Relaxed crystal structures

BaMgSn2 (Pnma), relaxed in r2SCAN:
{"group": "Pnma", "cell": {"a": 8.541, "b": 4.733, "c": 12.586}, "sites": [["Ba", "4c", 0.1415, 0.25, 0.1305], ["Mg", "4c", 0.0192, 0.25, 0.6416], ["Sn", "4c", 0.1637, 0.25, 0.4317], ["Sn", "4c", 0.1709, 0.25, 0.8433]]}

Li2MgIr (P-43m), relaxed in r2SCAN:
{"group": "P-43m", "cell": {"a": 6.151}, "sites": [["Li", "1a", 0, 0, 0], ["Li", "3d", 0.5, 0, 0], ["Li", "4e", 0.2308, 0.2308, 0.2308], ["Mg", "1b", 0.5, 0.5, 0.5], ["Mg", "3c", 0, 0.5, 0.5], ["Ir", "4e", 0.7526, 0.7526, 0.7526]]}

LaMgSi2 (I41/amd), relaxed in r2SCAN:
{"group": "I4_1/amd", "origin": 2, "cell": {"a": 4.331, "c": 36.938}, "sites": [["La", "8e", 0, 0.25, 0.2982], ["Mg", "8e", 0, 0.25, 0.125], ["Si", "8e", 0, 0.25, 0.7641], ["Si", "8e", 0, 0.25, 0.8271]]}

CeMgCu2 (P63/mmc), relaxed in r2SCAN:
{"group": "P6_3/mmc", "cell": {"a": 4.616, "c": 8.554}, "sites": [["Ce", "2c", "1/3", "2/3", 0.25], ["Mg", "2a", 0, 0, 0], ["Cu", "4f", "1/3", "2/3", 0.5847]]}

MgNi2Ga (Fm-3m), no spin, relaxed in r2SCAN:
{"group": "Fm-3m", "cell": {"a": 5.85}, "sites": [["Mg", "4a", 0, 0, 0], ["Ni", "8c", 0.25, 0.25, 0.25], ["Ga", "4b", 0.5, 0.5, 0.5]]}

MgRh2Sb (Fm-3m), relaxed in r2SCAN:
{"group": "Fm-3m", "cell": {"a": 6.31}, "sites": [["Mg", "4a", 0, 0, 0], ["Rh", "8c", 0.25, 0.25, 0.25], ["Sb", "4b", 0.5, 0.5, 0.5]]}

MgRh2In (Fm-3m), no spin, relaxed in r2SCAN:
{"group": "Fm-3m", "cell": {"a": 6.292}, "sites": [["Mg", "4a", 0, 0, 0], ["Rh", "8c", 0.25, 0.25, 0.25], ["In", "4b", 0.5, 0.5, 0.5]]}
